Relaxed surfaces of CsRbTc3WMo2Sb3Se3 (P21/m)

Miller indices refer to the conventional cell with roughly a = 9.7 Å, b = 4.5 Å, c = 16.9 Å, beta = 89.6°. A slab's termination, or an adsorbate's site, needn't be the most stable one. Unless it was free, the lattice is the bulk crystal's, which may come from another functional.

A (101) slab (4 Cs, 8 Mo, 4 Rb, 12 Sb, 12 Se, 12 Tc and 4 W atoms), relaxed in r2SCAN+rVV10:
56
Lattice="4.4868 0 0 0 19.3502 0 0 0 30.6496" pbc="T T F"
Sb 1.122 8.253 8.254
Se 1.122 18.124 8.268
Rb 1.122 4.491 8.424
Sb 3.365 11.253 8.48
Cs 1.122 14.395 8.489
Se 3.365 1.739 8.724
Tc 3.365 8.853 9.716
Mo 3.365 18.651 9.662
W 1.122 0.823 9.927
Tc 1.122 10.383 9.953
Sb 3.365 6.273 10.598
Se 3.365 16.242 10.665
Mo 1.122 17.723 10.881
Tc 1.122 7.937 10.968
Tc 3.365 1.388 11.284
Mo 3.365 10.958 11.305
Se 1.122 12.434 11.502
Sb 1.122 3.035 11.733
W 3.365 8.524 12.317
Tc 3.365 18.27 12.255
Tc 1.122 0.436 12.517
Mo 1.122 10.048 12.545
Se 1.122 7.62 13.534
Cs 3.365 14.271 13.734
Sb 1.122 17.355 13.691
Sb 3.365 1.044 13.976
Se 3.365 10.592 13.959
Rb 3.365 4.836 14.093
Rb 1.122 9.515 16.556
Se 1.122 3.759 16.691
Sb 1.122 13.307 16.674
Cs 1.122 0.08 16.916
Sb 3.365 16.346 16.958
Se 3.365 6.731 17.116
Mo 3.365 4.303 18.104
Tc 3.365 13.915 18.132
W 1.122 5.827 18.333
Tc 1.122 15.432 18.395
Sb 3.365 11.316 18.917
Se 3.365 1.917 19.148
Mo 1.122 3.393 19.344
Tc 1.122 12.963 19.365
Tc 3.365 6.414 19.681
Mo 3.365 15.979 19.769
Se 1.122 17.459 19.985
Sb 1.122 8.078 20.051
Tc 3.365 3.968 20.697
W 3.365 13.528 20.723
Tc 1.122 5.498 20.934
Mo 1.122 15.05 20.987
Se 1.122 12.612 21.925
Sb 1.122 3.098 22.17
Rb 3.365 9.86 22.226
Cs 3.365 19.307 22.16
Sb 3.365 6.098 22.395
Se 3.365 15.577 22.381

A (001) slab (2 Cs, 4 Mo, 2 Rb, 6 Sb, 6 Se, 6 Tc and 2 W atoms), relaxed in r2SCAN+rVV10:
28
Lattice="4.4868 0 0 0 9.7807 0 0 0 30.5175" pbc="T T F"
Se 3.365 1.29 8.21
Sb 1.122 4.488 8.523
Rb 3.365 7.462 8.455
W 1.122 1.864 9.576
Tc 3.365 3.334 9.776
Se 1.122 9.172 10.529
Mo 3.365 0.895 10.779
Tc 1.122 3.925 11.197
Sb 3.365 5.488 11.461
Mo 1.122 1.484 12.191
Tc 3.365 2.945 12.399
Se 3.365 0.572 13.369
Sb 1.122 3.729 13.9
Cs 1.122 7.519 13.867
Sb 3.365 6.052 16.617
Cs 3.365 2.262 16.651
Se 1.122 9.208 17.149
Tc 1.122 6.835 18.118
Mo 3.365 8.297 18.327
Sb 1.122 4.293 19.057
Tc 3.365 5.856 19.321
Mo 1.122 8.886 19.738
Se 3.365 0.609 19.988
Tc 1.122 6.447 20.741
W 3.365 7.917 20.942
Sb 3.365 5.293 21.994
Rb 1.122 2.319 22.062
Se 1.122 8.491 22.308

A (10-1) slab (4 Cs, 8 Mo, 4 Rb, 12 Sb, 12 Se, 12 Tc and 4 W atoms), relaxed in r2SCAN+rVV10:
56
Lattice="4.4868 0 0 0 19.239 0 0 0 31.0077" pbc="T T F"
Sb 3.365 10.765 8.229
Cs 3.365 16.929 8.324
Se 3.365 1.456 8.464
Rb 3.365 7.146 8.821
Sb 1.122 13.731 8.778
Se 1.122 4.47 8.961
Mo 1.122 1.95 9.839
Tc 1.122 11.239 9.871
Tc 3.365 12.779 10.042
Mo 3.365 3.463 10.101
Se 1.122 8.856 10.881
Sb 1.122 18.55 10.866
Tc 3.365 1.008 10.985
W 3.365 10.366 11.05
Tc 1.122 13.345 11.481
Sb 3.365 15.038 11.545
W 1.122 3.963 11.558
Se 3.365 5.45 11.821
Tc 1.122 1.502 12.443
Mo 1.122 10.926 12.487
Tc 3.365 3.024 12.7
Mo 3.365 12.447 12.662
Sb 3.365 0.487 13.666
Se 3.365 9.971 13.665
Rb 1.122 7.209 14.01
Se 1.122 13.013 14.035
Cs 1.122 16.652 14.231
Sb 1.122 3.457 14.349
Sb 3.365 5.949 16.659
Cs 3.365 11.993 16.777
Rb 3.365 2.197 16.998
Se 3.365 15.632 16.973
Sb 1.122 8.919 17.342
Se 1.122 18.674 17.342
Tc 1.122 6.382 18.307
Mo 1.122 16.198 18.346
Mo 3.365 17.719 18.521
Tc 3.365 7.904 18.564
Se 1.122 3.956 19.187
W 3.365 5.443 19.449
Sb 1.122 13.607 19.463
Tc 3.365 15.3 19.527
Tc 1.122 8.398 20.023
W 1.122 18.279 19.958
Se 3.365 0.55 20.126
Sb 3.365 10.095 20.142
Mo 1.122 5.943 20.907
Tc 1.122 15.866 20.966
Tc 3.365 17.406 21.137
Mo 3.365 7.456 21.168
Se 3.365 4.936 22.046
Rb 1.122 2.26 22.187
Sb 3.365 14.914 22.23
Se 1.122 7.95 22.544
Cs 1.122 11.716 22.684
Sb 1.122 17.88 22.779

A (001) slab (2 Cs, 4 Mo, 2 Rb, 6 Sb, 6 Se, 6 Tc and 2 W atoms), relaxed in r2SCAN+rVV10:
28
Lattice="4.4868 0 0 0 9.7807 0 0 0 30.3511" pbc="T T F"
Sb 3.365 6.175 8.17
Cs 3.365 2.361 8.375
Se 1.122 9.299 8.75
Tc 1.122 6.913 9.688
Mo 3.365 8.375 9.913
Sb 1.122 4.361 10.646
Tc 3.365 5.929 10.883
Mo 1.122 8.956 11.329
Se 3.365 0.67 11.598
Tc 1.122 6.506 12.312
W 3.365 7.966 12.518
Sb 3.365 5.317 13.541
Rb 1.122 2.346 13.806
Se 1.122 8.534 13.917
Se 3.365 1.357 16.435
Rb 3.365 7.544 16.545
Sb 1.122 4.573 16.811
W 1.122 1.925 17.833
Tc 3.365 3.384 18.039
Se 1.122 9.22 18.753
Mo 3.365 0.934 19.022
Tc 1.122 3.961 19.468
Sb 3.365 5.529 19.705
Mo 1.122 1.516 20.438
Tc 3.365 2.977 20.663
Se 3.365 0.591 21.601
Cs 1.122 7.529 21.976
Sb 1.122 3.716 22.181

A (21-2) slab (8 Cs, 16 Mo, 8 Rb, 24 Sb, 24 Se, 24 Tc and 8 W atoms), relaxed in r2SCAN+rVV10:
112
Lattice="13.2736 0 0 -6.1475 17.8706 0 0 0 30.7246" pbc="T T F"
Sb 5.563 3.816 8.206
Se -4.152 12.374 8.321
Cs 2.692 1.423 9.071
Mo -2.762 14.405 9.073
Tc 7.048 5.798 9.172
Sb 4.664 7.277 9.418
Rb 6.568 10.475 9.508
Se -4.955 15.885 9.499
Sb -1.083 16.505 9.579
Se 8.561 7.715 9.807
W -2.481 12.246 10.242
Tc 7.265 3.576 10.251
Tc 5.093 4.908 10.653
Mo 8.584 13.575 10.653
Tc -1.084 14.144 10.85
Mo 8.719 5.432 10.937
Sb 2.422 4.869 11.27
Tc -3.16 15.671 11.306
W 6.639 6.97 11.434
Se 5.972 13.566 11.367
Sb 5.205 2.485 11.834
Cs 1.773 17.429 11.911
Se 9.031 3.135 12.007
Rb -2.089 8.532 11.952
Se 8.917 11.326 11.968
Mo 7.477 15.683 12.001
Tc 3.965 6.987 12.084
Sb -0.481 11.814 12.065
Cs -0.656 2.715 12.32
Sb 1.552 8.362 12.364
Se 5.294 17.135 12.537
Mo 6.912 4.587 12.63
Tc -2.836 13.31 12.592
Sb 1.978 0.02 12.719
Rb 3.206 11.745 12.659
Se 5.454 8.982 12.778
Tc 4.251 4.638 13.306
Se 8.404 6.653 13.349
W 7.81 13.386 13.265
Sb -1.334 15.452 13.32
Tc 2.028 6.058 13.725
Mo 5.589 14.826 13.695
Tc -3.988 15.458 13.933
Mo 5.767 6.667 14
Sb -0.66 6.016 14.37
W 3.516 8.104 14.424
Se 2.953 14.819 14.363
Tc 7.06 16.884 14.369
Sb 2.162 3.618 14.876
Se 5.886 12.553 14.975
Tc 0.891 8.141 15.106
Rb 8.098 9.778 15.106
Mo 4.446 16.911 15.081
Cs 4.803 0.892 15.213
Se 6.008 4.346 15.162
Sb -3.501 13.153 15.323
Sb -1.506 9.556 15.401
Cs 9.611 3.946 15.512
Se 8.406 0.492 15.563
Mo 3.821 5.798 15.643
Rb 0.169 12.931 15.619
Tc 7.376 14.568 15.619
Se 2.38 10.156 15.75
Sb 12.252 1.22 15.848
W 4.75 14.605 16.301
Tc 1.206 5.824 16.356
Se 5.313 7.89 16.362
Sb -4.348 16.693 16.354
Mo 2.499 16.042 16.725
Tc -1.019 7.251 16.792
Mo 2.678 7.882 17.03
Tc 6.239 16.651 17
Tc 10.163 0.201 17.418
Sb 9.601 7.256 17.405
Se -0.137 16.056 17.375
W 0.456 9.323 17.46
Se 2.812 13.727 17.947
Sb -0.838 4.819 18.005
Mo 7.502 0.252 18.095
Tc -2.172 9.399 18.133
Rb 5.06 10.964 18.066
Se 2.972 5.574 18.187
Cs 1.796 2.124 18.405
Sb 6.715 14.347 18.36
Tc 4.302 15.722 18.64
Se 5.383 1.704 18.718
Mo 0.789 7.026 18.723
Sb 8.747 10.895 18.659
Cs 6.494 5.28 18.814
Se -0.65 11.383 18.756
Rb -2.918 14.177 18.773
Sb 9.209 2.353 18.891
W 1.627 15.739 19.29
Tc -1.847 7.037 19.419
Se 2.294 9.143 19.357
Sb 5.844 17.84 19.455
Mo -0.453 17.277 19.787
Tc 9.35 8.565 19.875
Mo -0.318 9.134 20.072
Tc 3.173 17.801 20.071
Tc 7.149 1.262 20.473
W -2.526 10.463 20.483
Se -0.294 14.994 20.917
Sb 9.349 6.204 21.145
Se -0.052 6.824 21.225
Rb 1.698 12.234 21.216
Sb 3.603 15.431 21.307
Tc 1.219 16.911 21.552
Cs 11.722 3.415 21.653
Mo -2.245 8.304 21.652
Se -0.855 10.335 22.404
Sb 8.851 1.023 22.518

A (212) slab (8 Cs, 16 Mo, 8 Rb, 24 Sb, 24 Se, 24 Tc and 8 W atoms), relaxed in r2SCAN+rVV10:
112
Lattice="13.2736 0 0 5.9858 17.9254 0 0 0 30.8066" pbc="T T F"
Sb 4.127 5.122 8.136
Se 13.74 13.869 8.385
Mo 13.483 16.265 9.147
Tc 3.998 7.571 9.218
Rb 13.533 10.642 9.257
Cs 3.856 1.529 9.38
Sb 14.534 7.103 9.53
Se 10.858 15.842 9.57
Se 7.309 0.799 9.738
Sb 3.813 10.197 9.718
Mo 5.646 6.075 10.236
Tc 15.145 14.824 10.246
Tc 3.179 5.545 10.731
W 12.668 14.33 10.721
Tc 14.912 17.195 10.919
W 5.431 8.417 10.995
Sb 14.382 3.695 11.18
Se 10.783 12.571 11.45
Mo 12.38 16.916 11.428
Tc 2.894 8.146 11.479
Cs 8.591 3.513 11.729
Se 4.909 4.058 11.867
Sb 16.876 15.779 12.047
Tc 14.182 6.251 12.065
Se 7.291 7.004 12.053
Sb 14.578 12.742 12.072
Mo 10.442 15.09 12.111
Rb 5.127 12.445 12.221
Sb 11.532 5.773 12.442
Rb 10.014 9.274 12.5
Cs 0.62 0.136 12.592
Sb 13.722 8.885 12.635
Se 7.851 14.589 12.615
Tc 14.237 15.378 12.64
Mo 4.704 6.542 12.673
Se 10.178 17.584 12.827
Mo 2.73 4.747 13.274
Tc 12.247 13.574 13.33
Se 4.345 9.036 13.401
Sb 7.991 -0.001 13.5
Tc 13.416 4.29 13.74
W 9.696 13.139 13.821
W 15.688 7.26 13.974
Tc 11.927 16.117 14.027
Sb 11.321 2.449 14.203
Tc 13.073 6.824 14.441
Se 7.776 11.34 14.461
Mo 9.373 15.653 14.515
Se 1.86 2.81 14.931
Cs 5.411 2.285 15.065
Tc 11.113 4.995 15.073
Se 4.221 5.788 15.223
Sb 11.635 11.541 15.156
Mo 7.406 13.847 15.171
Rb 15.31 11.14 15.299
Sb 13.848 14.647 15.279
Sb 8.445 4.511 15.528
Rb 6.983 8.018 15.508
Mo 14.887 5.311 15.635
Se 4.798 13.37 15.583
Sb 10.658 7.618 15.651
Tc 11.179 14.164 15.734
Cs 16.882 16.873 15.742
Se 7.159 16.349 15.876
Mo 12.919 3.505 16.291
Se 14.517 7.819 16.345
Tc 9.22 12.335 16.365
Sb 10.971 16.71 16.604
Tc 10.366 3.042 16.78
W 6.605 11.898 16.833
W 12.597 6.02 16.985
Tc 8.877 14.868 17.066
Sb 8.316 1.234 17.306
Se 4.674 10.122 17.406
Tc 10.046 5.585 17.476
Mo 6.289 14.411 17.533
Se 12.115 1.575 17.98
Mo 4.315 12.617 18.133
Cs 2.413 1.097 18.215
Tc 8.056 3.78 18.167
Se 14.441 4.57 18.192
Sb 8.57 10.273 18.171
Rb 12.278 9.884 18.307
Sb 10.761 13.386 18.365
Rb 3.892 6.714 18.586
Mo 11.85 4.068 18.696
Sb 7.715 6.416 18.735
Tc 8.11 12.907 18.742
Sb 5.417 3.379 18.759
Se 15.001 12.155 18.753
Se 17.383 15.1 18.939
Cs 13.702 15.646 19.077
Tc 6.125 11.013 19.327
Mo 9.913 2.243 19.378
Se 11.509 6.587 19.357
Sb 7.911 15.463 19.627
W 3.588 10.741 19.812
Tc 7.381 1.963 19.888
W 9.625 4.829 20.085
Tc 5.84 13.614 20.076
Tc 7.147 4.335 20.56
Mo 16.646 13.084 20.57
Se 8.998 0.434 21.069
Sb 5.206 8.962 21.088
Se 11.435 3.317 21.236
Sb 7.759 12.056 21.276
Cs 18.436 17.63 21.427
Rb 8.759 8.517 21.55
Tc 5.021 11.588 21.589
Mo 8.81 2.894 21.659
Se 8.553 5.29 22.421
Sb 4.892 14.037 22.671
